Relaxed structures from a DFT study of these cases:
- tetrakis(dimethylamido)zirconium adsorbed on a full inhibitor layer of butanethiol (bound by BuSH → C4H9S* + ½ H2; 6.1 per nm²) on bare Cu(111)
- the reaction [C4H9S]* + Zr(NMe2)4 → NMe2* + [C4H9S]Zr(NMe2)3* (Zr(NMe2)4 = tetrakis(dimethylamido)zirconium) at a full inhibitor layer of butanethiol (bound by BuSH → C4H9S* + ½ H2; 6.1 per nm²) on bare Cu(111)
- the reaction Zr(NMe2)4 → C8H23N4Zr* + H* (by C-H scission; Zr(NMe2)4 = tetrakis(dimethylamido)zirconium) at a full inhibitor layer of butanethiol (bound by BuSH → C4H9S* + ½ H2; 6.1 per nm²) on bare Cu(111)
- tetrakis(dimethylamido)zirconium adsorbed on a full inhibitor layer of butanethiol (bound by BuSH → C4H9S* + ½ H2; 6.1 per nm²), less one molecule per cell, on bare Cu(111)
- the reaction Zr(NMe2)4 → C8H23N4Zr* + H* (by C-H scission; Zr(NMe2)4 = tetrakis(dimethylamido)zirconium) at a full inhibitor layer of butanethiol (bound by BuSH → C4H9S* + ½ H2; 6.1 per nm²), less one molecule per cell, on bare Cu(111)
- the reaction [C4H9S]* + Zr(NMe2)4 → NMe2* + [C4H9S]Zr(NMe2)3 (Zr(NMe2)4 = tetrakis(dimethylamido)zirconium) at a full inhibitor layer of butanethiol (bound by BuSH → C4H9S* + ½ H2; 6.1 per nm²), less one molecule per cell, on bare Cu(111)
- the reaction Zr(NMe2)4 → Zr(NMe2)3* + NMe2* (Zr(NMe2)4 = tetrakis(dimethylamido)zirconium) at a full inhibitor layer of butanethiol (bound by BuSH → C4H9S* + ½ H2; 6.1 per nm²), less one molecule per cell, on bare Cu(111)

They can include metastable forms and reference structures, such as a clean host or a free molecule. Learned potentials proposed many of the starting structures, and made any amorphous part.

A slab (C32Cu108H72S8), relaxed in r2SCAN+rVV10 with the first 54 atoms held:
220
Lattice="13.0813 0 0 -6.5407 11.3288 0 0 0 27.5" pbc="T T F"
Cu 2.907 0 6
Cu 7.267 0 6
Cu 11.628 0 6
Cu 0.727 1.259 6
Cu 5.087 1.259 6
Cu 9.448 1.259 6
Cu -1.454 2.518 6
Cu 2.907 2.518 6
Cu 7.267 2.518 6
Cu 0.727 3.776 6
Cu 5.087 3.776 6
Cu 9.448 3.776 6
Cu -1.454 5.035 6
Cu 2.907 5.035 6
Cu 7.267 5.035 6
Cu -3.634 6.294 6
Cu 0.727 6.294 6
Cu 5.087 6.294 6
Cu -1.454 7.553 6
Cu 2.907 7.553 6
Cu 7.267 7.553 6
Cu -3.634 8.811 6
Cu 0.727 8.811 6
Cu 5.087 8.811 6
Cu -5.814 10.07 6
Cu -1.453 10.07 6
Cu 2.907 10.07 6
Cu 1.454 0 8.055
Cu 5.814 0 8.055
Cu 10.174 0 8.055
Cu -0.727 1.259 8.055
Cu 3.634 1.259 8.055
Cu 7.994 1.259 8.055
Cu 1.454 2.518 8.055
Cu 5.814 2.518 8.055
Cu 10.174 2.518 8.055
Cu -0.727 3.776 8.055
Cu 3.634 3.776 8.055
Cu 7.994 3.776 8.055
Cu -2.907 5.035 8.055
Cu 1.454 5.035 8.055
Cu 5.814 5.035 8.055
Cu -0.727 6.294 8.055
Cu 3.634 6.294 8.055
Cu 7.994 6.294 8.055
Cu -2.907 7.553 8.055
Cu 1.454 7.553 8.055
Cu 5.814 7.553 8.055
Cu -5.087 8.811 8.055
Cu -0.727 8.811 8.055
Cu 3.634 8.811 8.055
Cu -2.907 10.07 8.055
Cu 1.454 10.07 8.055
Cu 5.814 10.07 8.055
Cu 0.016 2.502 10.043
Cu 2.176 1.241 10.148
Cu 6.532 1.25 10.142
Cu 10.866 1.213 10.068
Cu 4.351 2.522 10.112
Cu 8.729 2.539 10.11
Cu 2.175 3.75 10.105
Cu 6.517 3.748 10.108
Cu -2.193 3.803 10.057
Cu -0.047 5.019 10.106
Cu 4.344 5.025 10.101
Cu 8.714 5.026 10.092
Cu -2.178 6.28 10.118
Cu 2.176 6.297 10.098
Cu 6.518 6.3 10.106
Cu -0.013 7.53 10.085
Cu 4.356 7.527 10.116
Cu 8.724 7.524 10.103
Cu 2.17 8.804 10.141
Cu 6.535 8.803 10.14
Cu -4.354 10.055 10.103
Cu 0.004 10.065 10.109
Cu 4.364 10.058 10.092
Cu -6.529 11.312 10.127
Cu -2.174 11.305 10.102
Cu 2.17 11.314 10.098
Cu -2.182 8.788 10.151
Cu 11.589 2.496 11.897
Cu 11.63 0.003 12.146
Cu 5.091 1.283 12.145
Cu 9.457 1.293 12.142
Cu 0.673 3.784 12.099
Cu 2.838 5.015 12.114
Cu 7.286 5.023 12.075
Cu 0.722 6.226 12.088
Cu 9.458 6.262 12.149
Cu 2.921 10.135 12.136
Cu -3.63 11.262 12.144
Cu 0.716 1.291 12.187
Cu 2.879 2.588 12.183
Cu 7.289 2.598 12.166
Cu 5.095 3.784 12.201
Cu 9.528 3.813 12.184
Cu 5.094 6.281 12.195
Cu -1.435 7.4 12.158
Cu 2.876 7.459 12.178
Cu 7.266 7.464 12.159
Cu -3.614 8.762 12.153
Cu 0.717 8.753 12.15
Cu 5.092 8.808 12.15
Cu -5.814 10.111 12.172
Cu -1.445 10.111 12.165
Cu 0.737 11.278 12.161
S 3.57 1.238 13.907
S 7.97 1.245 13.921
Cu -1.109 3.525 13.95
S -2.536 5.16 13.883
S -0.801 8.793 13.903
S 3.541 8.823 13.884
S 7.981 8.796 13.914
S 4.664 5.047 14.056
S -0.462 1.449 14.171
H 6.652 4.104 15.042
H 6.727 5.875 15.006
H 5.396 2.199 15.142
H 9.624 0.072 15.22
H 9.938 1.811 15.21
H 8.747 4.239 15.179
C 6.085 5.019 15.235
H 5.358 7.913 15.177
H 0.933 9.858 15.191
H 5.382 0.436 15.26
C 9.158 1.056 15.332
C 4.759 1.332 15.323
H 0.999 8.096 15.335
H -3.252 8.185 15.337
C 4.681 8.755 15.339
H 5.271 9.676 15.314
H -3.505 9.932 15.31
C 9.522 4.97 15.407
C -4.012 8.967 15.403
C 0.332 8.96 15.359
H 1.155 0.284 15.477
C 0.615 1.219 15.646
H 9.041 5.938 15.579
H 1.344 2.03 15.65
H -1.093 5.869 16.187
H 10.869 3.596 16.333
C 8.411 1.205 16.642
C 4.029 1.434 16.648
C 10.359 4.534 16.596
H 3.344 7.663 16.61
C 3.888 8.615 16.623
C -0.468 9.023 16.646
H -1.112 9.91 16.639
H 7.594 0.476 16.676
H 3.318 0.605 16.744
H 7.93 2.19 16.67
H 3.433 2.354 16.661
C 5.581 5.064 16.667
H 7.709 7.897 16.664
H -1.139 8.163 16.689
C -4.84 8.856 16.669
H 3.126 9.4 16.67
H 7.462 9.626 16.671
H 12.143 0.356 16.85
H 4.902 4.22 16.837
H 4.981 5.968 16.813
C -0.222 1.184 16.909
H -0.825 2.097 16.964
C -1.695 5.559 17.048
H 9.685 4.296 17.43
H -2.229 6.453 17.389
H 7.31 4.118 17.526
H 7.396 5.865 17.508
H 5.708 2.239 17.733
C 6.715 5.024 17.687
H 9.777 0.053 17.846
H 5.573 0.501 17.818
C 4.984 1.423 17.838
H 10.115 1.768 17.83
H -0.205 4.186 17.811
H 5.562 7.933 17.796
C 9.3 1.039 17.871
H 1.07 8.149 17.866
H -3.197 8.225 17.902
C 4.777 8.694 17.861
C -4 8.967 17.937
C 0.417 9.029 17.888
H 5.299 9.658 17.865
H 1.086 9.897 17.86
H -3.498 9.943 17.958
H 1.224 0.154 18.125
C 0.615 1.063 18.177
H 1.324 1.896 18.221
C -0.787 5.045 18.155
H -0.081 5.811 18.483
H -1.364 4.727 19.028
C 6.217 5.062 19.125
C 8.526 1.208 19.172
C 4.262 1.54 19.173
H 8.063 2.197 19.225
H 3.687 2.468 19.23
H 3.488 7.558 19.184
H 7.805 7.778 19.222
C 3.998 8.524 19.158
C -4.818 8.77 19.207
C -0.387 9.04 19.182
H -1.046 9.912 19.232
H 7.724 0.469 19.255
H 3.561 0.713 19.315
H 5.568 4.208 19.336
H 5.637 5.969 19.316
H -1.018 8.15 19.256
H 3.235 9.3 19.263
H 7.457 9.504 19.279
H 12.135 0.209 19.421
C -0.24 1.045 19.436
H -0.825 1.964 19.523
H 7.043 5.037 19.839
H 9.176 1.095 20.042
H 4.965 1.53 20.009
H 4.655 8.58 20.029
H -4.198 8.864 20.101
H 0.264 9.061 20.058
H 0.371 0.951 20.336

A slab (C40Cu108H96N4S8Zr, net moment 1 μB), relaxed in r2SCAN+rVV10 with the first 54 atoms held:
257
Lattice="13.0813 0 0 -6.5407 11.3288 0 0 0 32.5" pbc="T T F"
Cu 2.907 0 6
Cu 7.267 0 6
Cu 11.628 0 6
Cu 0.727 1.259 6
Cu 5.087 1.259 6
Cu 9.448 1.259 6
Cu -1.454 2.518 6
Cu 2.907 2.518 6
Cu 7.267 2.518 6
Cu 0.727 3.776 6
Cu 5.087 3.776 6
Cu 9.448 3.776 6
Cu -1.454 5.035 6
Cu 2.907 5.035 6
Cu 7.267 5.035 6
Cu -3.634 6.294 6
Cu 0.727 6.294 6
Cu 5.087 6.294 6
Cu -1.454 7.553 6
Cu 2.907 7.553 6
Cu 7.267 7.553 6
Cu -3.634 8.811 6
Cu 0.727 8.811 6
Cu 5.087 8.811 6
Cu -5.814 10.07 6
Cu -1.453 10.07 6
Cu 2.907 10.07 6
Cu 1.454 0 8.056
Cu 5.814 0 8.056
Cu 10.174 0 8.056
Cu -0.727 1.259 8.056
Cu 3.634 1.259 8.056
Cu 7.994 1.259 8.056
Cu 1.454 2.518 8.056
Cu 5.814 2.518 8.056
Cu 10.174 2.518 8.056
Cu -0.727 3.776 8.056
Cu 3.634 3.776 8.056
Cu 7.994 3.776 8.056
Cu -2.907 5.035 8.056
Cu 1.454 5.035 8.056
Cu 5.814 5.035 8.056
Cu -0.727 6.294 8.056
Cu 3.634 6.294 8.056
Cu 7.994 6.294 8.056
Cu -2.907 7.553 8.056
Cu 1.454 7.553 8.056
Cu 5.814 7.553 8.056
Cu -5.087 8.811 8.056
Cu -0.727 8.811 8.056
Cu 3.634 8.811 8.056
Cu -2.907 10.07 8.056
Cu 1.454 10.07 8.056
Cu 5.814 10.07 8.056
Cu 2.166 1.243 10.142
Cu 6.528 1.248 10.13
Cu 10.884 1.238 10.102
Cu 0.023 2.529 10.098
Cu 4.344 2.525 10.102
Cu 8.725 2.527 10.102
Cu 6.521 3.746 10.101
Cu 2.147 3.756 10.145
Cu 10.886 3.795 10.054
Cu 4.351 5.024 10.083
Cu 8.713 5.026 10.086
Cu -2.173 6.27 10.121
Cu 2.182 6.293 10.081
Cu 6.528 6.298 10.095
Cu -0.017 7.533 10.068
Cu 4.363 7.536 10.1
Cu 8.734 7.513 10.106
Cu -2.191 8.795 10.143
Cu 2.169 8.812 10.125
Cu 6.533 8.801 10.143
Cu -4.362 10.05 10.099
Cu 0 10.072 10.103
Cu 4.372 10.075 10.107
Cu -6.533 11.315 10.126
Cu -2.181 11.312 10.092
Cu 2.178 11.322 10.098
Cu -0.04 4.997 10.161
Cu -1.473 2.584 11.961
Cu 0.752 6.302 12.035
Cu 5.101 1.281 12.131
Cu 9.479 3.776 12.14
Cu 2.896 5.033 12.083
Cu 7.283 5.011 12.072
Cu -1.443 7.427 12.129
Cu 7.284 7.445 12.148
Cu 2.897 7.482 12.14
Cu 0.711 8.786 12.14
Cu -1.466 10.128 12.145
Cu 2.911 10.134 12.127
Cu -3.653 11.25 12.125
Cu 0.712 1.303 12.189
Cu 9.457 1.289 12.153
Cu 2.898 2.557 12.167
Cu 7.271 2.58 12.151
Cu 5.1 3.777 12.183
Cu 9.481 6.233 12.173
Cu 5.123 6.296 12.16
Cu -3.633 8.748 12.16
Cu 5.085 8.806 12.161
Cu -5.816 10.096 12.168
Cu 0.732 11.283 12.156
Cu 5.087 11.323 12.184
Cu 0.757 3.869 12.374
S 3.625 1.162 13.883
S 7.963 1.231 13.929
S -2.706 4.917 13.894
S 7.886 8.728 13.922
S -0.842 8.834 13.882
S 3.477 8.802 13.885
S 12.374 1.156 14.044
S 4.616 5.078 13.988
Cu -1.039 3.429 14.138
H -0.031 6.271 14.251
N 0.705 4.299 14.393
H 1.71 6.155 14.647
C 0.722 5.695 14.801
H 1.666 2.535 14.982
H 8.573 3.824 15.043
H 2.621 3.989 15.247
H 6.486 4.099 15.157
H 6.51 5.87 15.244
H 5.209 7.786 15.212
H -3.22 8.149 15.197
H 0.767 9.988 15.238
H 5.399 0.338 15.278
H 9.89 1.685 15.312
H 5.342 2.104 15.27
C 1.604 3.575 15.278
C 9.236 4.646 15.314
C 5.874 4.986 15.338
H 1.019 8.242 15.293
H 2.938 11.295 15.304
H 1.263 0.765 15.404
C 9.065 0.975 15.4
C 4.735 1.201 15.365
H 8.641 5.558 15.409
C 4.56 8.65 15.372
C -4.063 8.818 15.384
C 0.262 9.025 15.353
H 5.178 9.548 15.39
H -3.682 9.843 15.397
H 6.738 10.702 15.352
C 0.22 0.456 15.485
H 0.487 5.792 15.876
H -1.74 5.975 16.189
H 1.255 3.636 16.325
H 10.669 3.486 16.396
C 10.014 4.35 16.583
H 8.03 7.391 16.646
H 3.15 7.594 16.601
H -1.118 8.006 16.634
C 3.73 8.525 16.635
C -0.544 8.937 16.634
H 3.312 0.284 16.683
H 7.43 0.465 16.689
C 3.936 1.185 16.654
C 8.273 1.163 16.68
H 3.247 2.037 16.672
H 7.827 2.166 16.687
H 4.543 4.045 16.736
C 5.192 4.927 16.692
C -4.801 8.46 16.662
H 7.323 8.989 16.704
H 2.997 9.338 16.669
H -1.28 9.75 16.663
C -0.416 0.904 16.784
H -0.549 1.993 16.762
H 4.529 5.793 16.803
H 11.66 0.475 16.863
C -2.226 5.524 17.06
H 9.313 4.043 17.371
H -2.888 6.288 17.482
H -0.503 4.365 17.665
H 6.827 4.008 17.753
H 6.847 5.759 17.797
H -2.988 8.338 17.815
H 0.99 9.864 17.826
H 5.508 0.37 17.872
H 1.407 0.973 17.909
C 9.108 0.971 17.944
C 4.826 1.225 17.892
H 9.933 1.691 17.948
H 5.463 2.115 17.85
C 6.18 4.889 17.854
H 5.343 7.769 17.851
H 1.005 8.117 17.877
C 4.589 8.564 17.895
C -3.983 8.778 17.909
C 0.337 8.986 17.879
H 5.149 9.508 17.916
H 3.035 11.307 17.923
C 0.412 0.53 18.008
H -3.824 9.86 17.966
H -5.979 10.775 18.037
C -1.177 5.121 18.082
H -0.567 5.971 18.398
H -1.644 4.705 18.979
C 8.285 1.123 19.217
C 4.034 1.216 19.193
H 3.34 2.061 19.238
C 5.472 4.865 19.202
H 8.296 7.197 19.152
H 3.194 7.497 19.167
C -4.635 8.28 19.191
C 3.767 8.429 19.17
C -0.458 9.022 19.177
H -1.146 9.871 19.203
H 3.442 0.302 19.29
H 7.485 0.38 19.263
C -0.229 1 19.306
H -0.379 2.083 19.287
H 7.816 2.111 19.264
H 4.803 4.004 19.275
H 4.865 5.764 19.337
H -1.055 8.114 19.31
H 7.467 8.742 19.35
H 3.051 9.25 19.267
H 11.873 0.536 19.455
H 8.617 4.395 19.887
H 1.628 5.485 19.862
H 6.176 4.811 20.034
H 0.208 9.105 20.039
H 8.902 1.007 20.11
H 4.694 1.279 20.062
H 4.401 8.428 20.06
H -4.008 8.492 20.061
H 0.392 0.761 20.172
H 10.635 2.966 20.175
H 0.522 4.191 20.331
C 1.132 5.008 20.722
C 8.733 4.671 20.948
H 8.297 5.664 21.077
C 10.713 3.349 21.204
H 1.613 7.614 21.176
N 10.12 4.663 21.339
H 1.921 4.573 21.353
H -1.302 3.369 21.469
H 8.136 3.955 21.535
N 0.321 5.951 21.453
H -2.747 9.934 21.782
H 10.234 2.616 21.868
Zr -1.663 6.137 21.914
C 1.109 7.05 21.975
H -1.065 9.452 22.029
H -4.568 8.252 22.335
N -2.462 7.946 22.432
C -2.077 9.335 22.42
H 0.475 7.759 22.527
H 1.879 6.703 22.678
H 9.022 6.69 23
C -3.804 7.758 22.955
H -2.109 9.775 23.427
H -3.898 8.143 23.979

A slab (C32Cu108H72S8), relaxed in r2SCAN+rVV10 with the first 54 atoms held:
220
Lattice="13.0813 0 0 -6.5407 11.3288 0 0 0 27.5" pbc="T T F"
Cu 2.907 0 6
Cu 7.267 0 6
Cu 11.628 0 6
Cu 0.727 1.259 6
Cu 5.087 1.259 6
Cu 9.448 1.259 6
Cu -1.454 2.518 6
Cu 2.907 2.518 6
Cu 7.267 2.518 6
Cu 0.727 3.776 6
Cu 5.087 3.776 6
Cu 9.448 3.776 6
Cu -1.454 5.035 6
Cu 2.907 5.035 6
Cu 7.267 5.035 6
Cu -3.634 6.294 6
Cu 0.727 6.294 6
Cu 5.087 6.294 6
Cu -1.454 7.553 6
Cu 2.907 7.553 6
Cu 7.267 7.553 6
Cu -3.634 8.811 6
Cu 0.727 8.811 6
Cu 5.087 8.811 6
Cu -5.814 10.07 6
Cu -1.453 10.07 6
Cu 2.907 10.07 6
Cu 1.454 0 8.055
Cu 5.814 0 8.055
Cu 10.174 0 8.055
Cu -0.727 1.259 8.055
Cu 3.634 1.259 8.055
Cu 7.994 1.259 8.055
Cu 1.454 2.518 8.055
Cu 5.814 2.518 8.055
Cu 10.174 2.518 8.055
Cu -0.727 3.776 8.055
Cu 3.634 3.776 8.055
Cu 7.994 3.776 8.055
Cu -2.907 5.035 8.055
Cu 1.454 5.035 8.055
Cu 5.814 5.035 8.055
Cu -0.727 6.294 8.055
Cu 3.634 6.294 8.055
Cu 7.994 6.294 8.055
Cu -2.907 7.553 8.055
Cu 1.454 7.553 8.055
Cu 5.814 7.553 8.055
Cu -5.087 8.811 8.055
Cu -0.727 8.811 8.055
Cu 3.634 8.811 8.055
Cu -2.907 10.07 8.055
Cu 1.454 10.07 8.055
Cu 5.814 10.07 8.055
Cu 0.02 0 10.111
Cu 6.508 1.24 10.142
Cu 2.183 1.258 10.139
Cu 10.87 1.25 10.106
Cu 0.002 2.516 10.101
Cu 4.333 2.52 10.116
Cu 8.702 2.509 10.085
Cu 2.184 3.735 10.114
Cu 6.526 3.745 10.098
Cu 10.902 3.739 10.106
Cu -0.014 4.987 10.147
Cu 4.358 5.033 10.059
Cu 8.735 5.022 10.084
Cu -2.173 6.275 10.102
Cu 2.181 6.311 10.073
Cu 6.523 6.305 10.113
Cu -0.009 7.528 10.077
Cu 4.362 7.531 10.119
Cu 8.719 7.537 10.091
Cu -2.191 8.79 10.141
Cu 2.164 8.807 10.136
Cu 6.535 8.813 10.138
Cu -4.353 10.075 10.104
Cu -0.006 10.06 10.099
Cu 4.357 10.057 10.073
Cu -2.186 11.316 10.109
Cu 2.168 11.306 10.087
Cu 7.301 5.024 12.049
Cu 2.887 5.07 12.021
Cu 9.428 1.236 12.133
Cu 0.743 1.274 12.149
Cu 9.451 3.693 12.124
Cu 5.102 3.815 12.107
Cu 0.737 6.237 12.101
Cu -3.631 6.335 12.122
Cu -3.636 8.806 12.14
Cu 0.714 8.765 12.147
Cu -1.45 10.11 12.144
Cu 2.919 10.114 12.138
Cu 0.727 11.264 12.142
Cu 5.082 11.311 12.082
Cu 5.047 1.308 12.162
Cu 11.603 2.437 12.163
Cu 7.244 2.571 12.161
Cu 0.876 3.765 12.237
Cu -1.439 4.971 12.186
Cu 5.102 6.276 12.206
Cu -1.428 7.446 12.151
Cu 2.878 7.485 12.166
Cu 7.253 7.477 12.166
Cu 5.086 8.808 12.154
Cu -5.831 10.151 12.17
Cu -3.639 11.298 12.155
Cu 3.203 3.248 13.526
S 7.884 1.239 13.917
S -0.037 2.507 13.936
S 9.967 5.023 13.886
S -0.829 8.746 13.911
S 3.536 8.818 13.901
S 7.927 8.804 13.892
S 3.623 1.148 13.97
S 4.57 5.035 14.127
H 6.94 4.971 14.55
H 9.804 0.347 15.08
H 1.342 0.954 15.146
H 9.806 2.126 15.084
H 6.171 3.476 15.084
C 6.085 4.564 15.1
C 9.187 1.237 15.237
H 1.025 7.829 15.164
H -3.386 7.867 15.225
H 5.373 7.991 15.214
H -1.489 11.05 15.247
H 12.699 0.576 15.315
C 0.337 8.657 15.349
C -4.01 8.755 15.346
C 4.695 8.837 15.341
H -3.369 9.635 15.265
H 0.914 9.586 15.328
H 5.284 9.754 15.261
C 4.689 0.739 15.416
C 0.358 1.379 15.355
H 5.553 1.403 15.364
H -1.478 4.148 15.394
C -2.114 5.035 15.43
H -1.475 5.921 15.391
H 2.087 3.274 16.197
H 0.607 4.184 16.164
C 6.046 5.112 16.514
H 5.918 6.201 16.48
C 8.506 1.229 16.593
H 9.368 4.169 16.562
C 10.046 5.029 16.636
H 9.406 5.919 16.618
H -0.97 7.54 16.64
H 7.619 7.863 16.644
C -0.433 8.494 16.646
C -4.801 8.736 16.639
C 3.916 8.767 16.64
H 3.132 9.534 16.636
H 7.847 0.353 16.657
C 3.96 0.883 16.738
C 0.336 2.109 16.69
H 7.85 2.106 16.672
C 1.137 3.41 16.728
H 3.4 7.801 16.698
H -1.204 9.269 16.709
H -5.454 9.617 16.679
H 3.121 0.179 16.789
H 3.522 1.885 16.807
H -0.701 2.31 16.986
H 3.986 4.713 16.964
H 7.031 4.932 16.968
H 0.739 1.416 17.443
H 5.08 3.41 17.384
C 4.969 4.499 17.397
H 10.163 0.368 17.668
H 10.102 2.118 17.73
C 9.478 1.218 17.767
H 5.741 1.363 17.844
H -3.254 7.827 17.832
H 1.229 7.78 17.812
H 5.335 9.911 17.782
C 4.901 0.665 17.921
H 5.579 8.183 17.877
C 0.47 8.567 17.873
C -3.907 8.704 17.876
C 4.803 8.955 17.866
H 1.02 9.516 17.856
H -3.239 9.572 17.865
H -1.197 10.995 17.857
H -1.672 4.048 17.973
C -2.275 4.962 17.955
H -1.559 5.79 18.007
C 1.397 3.889 18.15
H 1.898 4.86 18.163
H 2.029 3.18 18.693
H 0.464 3.99 18.711
C 5.039 5.007 18.83
H 4.926 6.093 18.866
C 8.749 1.148 19.103
H 9.175 4.158 19.129
H 8.143 0.239 19.17
H 8.07 1.997 19.221
C 9.88 4.992 19.162
H 9.295 5.915 19.184
H 7.711 7.822 19.215
C -0.294 8.445 19.186
C -4.709 8.692 19.17
C 4.014 8.917 19.168
H -5.339 9.583 19.249
H 3.273 9.719 19.2
C 4.21 0.842 19.266
H 6.004 4.763 19.285
H -0.818 7.489 19.252
H 3.477 7.971 19.275
H -1.043 9.235 19.284
H 3.358 0.165 19.366
H 3.836 1.863 19.377
H 4.256 4.571 19.454
H 9.442 1.152 19.946
H 0.379 8.515 20.044
H -4.057 8.662 20.046
H 4.668 9.03 20.036
H 4.893 0.646 20.095
H -2.648 4.924 20.1

A slab (C30Cu108H69NS7), relaxed in r2SCAN+rVV10 with the first 54 atoms held:
215
Lattice="13.0813 0 0 -6.5407 11.3288 0 0 0 32.5" pbc="T T F"
Cu 2.907 0 6
Cu 7.267 0 6
Cu 11.628 0 6
Cu 0.727 1.259 6
Cu 5.087 1.259 6
Cu 9.448 1.259 6
Cu -1.454 2.518 6
Cu 2.907 2.518 6
Cu 7.267 2.518 6
Cu 0.727 3.776 6
Cu 5.087 3.776 6
Cu 9.448 3.776 6
Cu -1.454 5.035 6
Cu 2.907 5.035 6
Cu 7.267 5.035 6
Cu -3.634 6.294 6
Cu 0.727 6.294 6
Cu 5.087 6.294 6
Cu -1.454 7.553 6
Cu 2.907 7.553 6
Cu 7.267 7.553 6
Cu -3.634 8.811 6
Cu 0.727 8.811 6
Cu 5.087 8.811 6
Cu -5.814 10.07 6
Cu -1.453 10.07 6
Cu 2.907 10.07 6
Cu 1.454 0 8.056
Cu 5.814 0 8.056
Cu 10.174 0 8.056
Cu -0.727 1.259 8.056
Cu 3.634 1.259 8.056
Cu 7.994 1.259 8.056
Cu 1.454 2.518 8.056
Cu 5.814 2.518 8.056
Cu 10.174 2.518 8.056
Cu -0.727 3.776 8.056
Cu 3.634 3.776 8.056
Cu 7.994 3.776 8.056
Cu -2.907 5.035 8.056
Cu 1.454 5.035 8.056
Cu 5.814 5.035 8.056
Cu -0.727 6.294 8.056
Cu 3.634 6.294 8.056
Cu 7.994 6.294 8.056
Cu -2.907 7.553 8.056
Cu 1.454 7.553 8.056
Cu 5.814 7.553 8.056
Cu -5.087 8.811 8.056
Cu -0.727 8.811 8.056
Cu 3.634 8.811 8.056
Cu -2.907 10.07 8.056
Cu 1.454 10.07 8.056
Cu 5.814 10.07 8.056
Cu 4.368 0.003 10.115
Cu 6.519 1.24 10.143
Cu 10.876 1.243 10.095
Cu 2.173 1.277 10.103
Cu -0.003 2.529 10.089
Cu 4.325 2.508 10.094
Cu 8.701 2.519 10.1
Cu 2.178 3.749 10.133
Cu 6.519 3.743 10.117
Cu 10.881 3.733 10.116
Cu 0.015 4.992 10.119
Cu 4.356 5.016 10.071
Cu 8.714 5.018 10.098
Cu -2.188 6.271 10.11
Cu 2.192 6.308 10.101
Cu 6.549 6.298 10.099
Cu -0.011 7.527 10.085
Cu 8.735 7.524 10.127
Cu 4.353 7.554 10.091
Cu -2.189 8.792 10.144
Cu 2.146 8.792 10.125
Cu 6.539 8.801 10.137
Cu 4.357 10.05 10.085
Cu -4.351 10.052 10.074
Cu -0.008 10.054 10.11
Cu -6.524 11.325 10.09
Cu 2.157 11.31 10.072
Cu 2.888 0.035 12.053
Cu 9.445 1.23 12.11
Cu 0.717 1.275 12.088
Cu 5.032 3.804 12.14
Cu -1.404 4.957 12.097
Cu 7.221 5.006 12.101
Cu 2.923 5.079 12.075
Cu 0.752 6.229 12.108
Cu 5.081 6.276 12.076
Cu -1.444 7.415 12.149
Cu 2.885 10.072 12.084
Cu -5.803 10.164 12.131
Cu 5.075 11.298 12.076
Cu 5.036 1.31 12.184
Cu 11.602 2.446 12.156
Cu 7.264 2.541 12.164
Cu 9.468 3.741 12.195
Cu -3.6 6.251 12.197
Cu 7.257 7.448 12.172
Cu 2.887 7.542 12.208
Cu -3.648 8.814 12.17
Cu 0.689 8.757 12.169
Cu 5.12 8.805 12.178
Cu -1.511 10.176 12.163
Cu 0.72 11.258 12.159
Cu 0.857 3.762 12.295
S 8.034 1.126 13.934
S 4.309 2.642 13.95
S 7.817 8.793 13.881
S -0.916 8.872 13.858
S 0.008 2.418 13.962
S 9.039 5.006 14.038
S 3.792 8.639 14.001
Cu 2.68 4.054 14.25
H 1.398 0.462 14.465
H 1.628 6.859 14.634
H 10.062 0.145 14.83
H 6.448 2.741 15.03
H -1.978 4.157 15.002
H 0.111 6.032 15.026
H 3.94 6.425 14.963
H 5.502 7.285 15.024
C 0.988 1.281 15.064
H 9.971 1.888 15.144
H -3.432 7.772 15.067
C 9.41 0.951 15.177
H 5.578 4.275 15.17
C 4.427 7.375 15.2
C 5.485 3.192 15.272
C -2.718 4.892 15.329
H 0.99 8.951 15.333
H 0.065 10.46 15.323
H 1.825 1.892 15.412
H -2.225 5.868 15.379
C 1.143 6.225 15.383
C -4.194 8.497 15.356
C -0.016 9.374 15.391
N 1.896 5.027 15.615
H -3.699 9.449 15.564
H 6.026 11.302 15.86
C 0.158 0.761 16.218
H 4.023 0.941 16.231
H 1.046 6.804 16.32
H 7.644 7.022 16.276
H 0.279 3.883 16.395
H 5.742 0.782 16.513
H -0.985 7.847 16.547
C 8.049 8.011 16.522
H 1.778 11.031 16.527
C 8.857 0.652 16.558
H -0.473 1.566 16.611
H 9.216 3.56 16.564
C 4.111 7.796 16.621
C -0.762 8.917 16.63
C 5.019 2.8 16.661
C 1.276 4.272 16.673
C 9.747 4.514 16.664
H 3.044 8.038 16.695
H 7.186 8.673 16.661
H -1.727 9.432 16.687
H 8.127 1.42 16.847
C 4.842 1.299 16.865
H 4.085 3.323 16.9
H 8.986 5.253 16.938
H 4.657 8.715 16.867
H -4.822 10.79 16.933
H 1.894 3.422 16.978
C 1.057 0.236 17.334
H 3.893 5.794 17.335
H 4.165 11.166 17.272
H 5.77 3.177 17.369
H -1.579 3.62 17.522
C 9.959 0.563 17.607
H 1.124 4.909 17.563
H 5.509 6.452 17.557
C 4.443 6.696 17.624
H 1.713 1.05 17.663
H 10.478 1.525 17.673
H -3.34 7.319 17.667
C -2.296 4.408 17.776
H -1.712 5.336 17.82
C -4.229 7.942 17.818
H 1.04 8.755 17.792
C 0.031 9.169 17.908
H -3.855 8.944 18.062
H 0.158 10.247 18.053
H 6.176 10.193 18.239
C 4.574 0.947 18.322
H -2.206 11.217 18.444
C -6.256 11.024 18.528
H 3.734 1.525 18.718
H 7.677 6.391 18.776
H 5.444 1.167 18.946
H 2.471 10.477 18.948
C 9.436 0.155 18.977
H 12.731 0.47 18.965
C 4.086 7.096 19.049
C 8.03 7.404 18.981
H -0.73 7.473 19.021
H 9.558 3.21 19.102
C 10.16 4.122 19.134
H 3.013 7.28 19.142
C -0.631 8.557 19.135
H 7.15 8.027 19.157
H 8.652 0.835 19.322
H 4.602 8.014 19.343
H -1.633 8.964 19.288
H -5.581 10.664 19.308
H 9.504 4.938 19.443
H 10.232 0.158 19.725
H 4.354 6.318 19.767
H -2.161 3.992 19.907
H 8.612 7.376 19.905
H -0.051 8.747 20.04
